Relaxed structures: In0.375Ga0.625As0.8125Sb0.1875/Al0.5625Ga0.4375As0.25Sb0.75 on Al0.5625Ga0.4375As0.25Sb0.75(001)

Each layer is strained to the substrate's lattice, and an alloy is one quasirandom cell.

Bulk In0.375Ga0.625As0.8125Sb0.1875, strained in its (001) plane (13 As, 10 Ga, 6 In and 3 Sb atoms), relaxed in r2SCAN+rVV10:
32
Lattice="8.5136 0 0 0 8.5136 0 0 0 11.5589" pbc="T T T"
In 8.512 0.047 0.655
Ga 0.017 4.192 0.672
Ga 4.258 0.14 0.755
Ga 4.246 4.132 0.757
As 2.108 4.134 2.036
As 6.409 4.139 2.042
As 2.209 0.136 2.141
As 6.305 0.134 2.145
In 2.092 6.348 3.454
In 6.426 6.363 3.485
Ga 2.143 2.188 3.551
Ga 6.373 2.172 3.568
As 0.016 2.152 4.855
As 4.241 2.26 4.979
As 0.019 6.371 5.024
Sb 4.242 6.28 5.16
In 0.09 0.061 6.437
In 0.006 4.199 6.517
In 4.157 0.145 6.557
Ga 4.248 4.134 6.631
As 2.198 4.204 8.034
As 6.315 4.194 8.027
As 2.083 0.031 8.15
Sb 6.42 0.017 8.128
Ga 6.447 6.238 9.447
Ga 2.076 6.337 9.393
Ga 2.133 2.159 9.465
Ga 6.371 2.233 9.525
As 0.008 2.246 10.761
As 0.014 6.254 10.817
As 4.244 2.148 10.856
Sb 4.251 6.377 10.921

Bulk Al0.5625Ga0.4375As0.25Sb0.75, strained in its (001) plane (9 Al, 4 As, 7 Ga and 12 Sb atoms), relaxed in r2SCAN+rVV10:
32
Lattice="8.5136 0 0 0 8.5136 0 0 0 12.0373" pbc="T T T"
Al 4.272 4.139 0.648
Al 8.504 4.26 0.73
Ga 4.252 0.061 0.825
Al 0.008 0.006 0.921
As 2.15 0.023 2.236
As 6.367 0.007 2.22
Sb 2.153 4.242 2.249
Sb 6.363 4.252 2.242
Ga 2.138 2.014 3.716
Al 6.382 2.012 3.666
Ga 2.152 6.508 3.684
Ga 6.364 6.49 3.663
Sb 4.273 2.081 5.249
Sb 8.501 2.076 5.233
Sb 4.273 6.443 5.243
Sb 8.498 6.447 5.225
Al 8.511 4.249 6.735
Ga 4.255 4.265 6.716
Ga 4.338 0.003 6.849
Al 8.4 0.019 6.877
Sb 2.142 0.018 8.299
As 6.354 0.031 8.302
Sb 2.152 4.242 8.303
Sb 6.359 4.242 8.298
Al 6.375 6.512 9.71
Al 6.28 2.015 9.809
Ga 2.138 6.406 9.802
Al 2.248 2.106 9.905
As 4.285 2.058 11.325
Sb 8.499 2.074 11.306
Sb 4.27 6.418 11.312
Sb 8.501 6.446 11.301

A superlattice of the two layers (13 Al, 26 As, 26 Ga, 9 In and 22 Sb atoms), relaxed in r2SCAN:
96
Lattice="8.5136 0 0 0 8.5136 0 0 0 35.3913" pbc="T T T"
Ga 4.265 4.219 0.65
Ga 8.51 4.193 0.612
In 0.012 0.052 0.782
Ga 4.252 0.056 0.783
As 2.119 4.151 1.968
As 6.4 4.16 2.008
As 2.236 0.123 2.207
As 6.285 0.125 2.195
Ga 2.165 2.218 3.543
In 2.092 6.32 3.476
In 6.432 6.351 3.514
Ga 6.354 2.195 3.563
As 0.018 2.172 4.839
As 4.242 2.282 4.997
As 0.023 6.367 5.05
Sb 4.243 6.272 5.183
In 0.088 0.077 6.443
In 0.008 4.197 6.537
In 4.156 0.153 6.565
Ga 4.25 4.136 6.658
As 6.315 4.196 8.046
As 2.2 4.205 8.052
As 2.083 0.037 8.165
Sb 6.418 0.024 8.151
Ga 2.078 6.335 9.415
Ga 2.137 2.167 9.486
Ga 6.443 6.233 9.472
Ga 6.368 2.246 9.553
As 0.011 2.265 10.78
As 0.015 6.236 10.834
As 4.241 2.163 10.896
Sb 4.248 6.365 10.96
In 8.506 0.044 12.182
Ga 4.259 0.142 12.334
Ga 0.024 4.189 12.288
Ga 4.235 4.13 12.395
As 2.178 0.134 13.673
As 6.331 0.129 13.686
As 2.097 4.129 13.71
As 6.417 4.131 13.673
In 2.063 6.409 15.061
In 6.448 6.393 15.07
Ga 2.106 2.106 15.169
Ga 6.407 2.119 15.16
As 4.254 2.091 16.537
As 0.001 2.095 16.559
As 0.005 6.435 16.682
Sb 4.248 6.398 16.722
Al 0.015 4.24 17.861
Al 0.001 0.036 18.022
Al 4.243 4.09 17.987
Ga 4.254 0.124 18.098
As 6.408 0.038 19.417
As 2.106 0.051 19.431
Sb 6.42 4.232 19.442
Sb 2.096 4.226 19.501
Ga 6.392 6.495 20.842
Al 6.414 2.016 20.891
Ga 2.121 6.527 20.881
Ga 2.097 2.005 20.952
Sb 4.271 2.081 22.44
Sb 4.276 6.448 22.413
Sb 8.493 2.07 22.496
Sb 8.493 6.45 22.452
Ga 4.254 4.269 23.909
Ga 4.34 0.001 24.043
Al 8.51 4.256 23.966
Al 8.396 0.008 24.113
Sb 2.148 0.015 25.514
As 6.347 0.029 25.519
Sb 2.158 4.242 25.52
Sb 6.35 4.243 25.513
Al 6.375 6.515 26.922
Al 6.282 2.011 27.026
Ga 2.139 6.406 27.019
Al 2.248 2.102 27.125
As 4.29 2.046 28.541
Sb 8.497 2.071 28.542
Sb 4.275 6.422 28.518
Sb 8.497 6.444 28.519
Al 4.287 4.141 29.872
Al 8.491 4.267 29.999
Ga 4.255 0.047 30.087
Al 0.009 8.506 30.194
As 2.158 0.006 31.513
Sb 2.178 4.255 31.46
Sb 6.34 4.264 31.51
As 6.364 8.5 31.501
Ga 2.165 2.045 32.93
Al 6.36 2.011 32.915
Ga 2.182 6.473 32.958
Ga 6.342 6.485 32.981
Sb 0.006 2.144 34.392
Sb 4.262 2.081 34.51
Sb 0.009 6.356 34.478
Sb 4.256 6.444 34.602
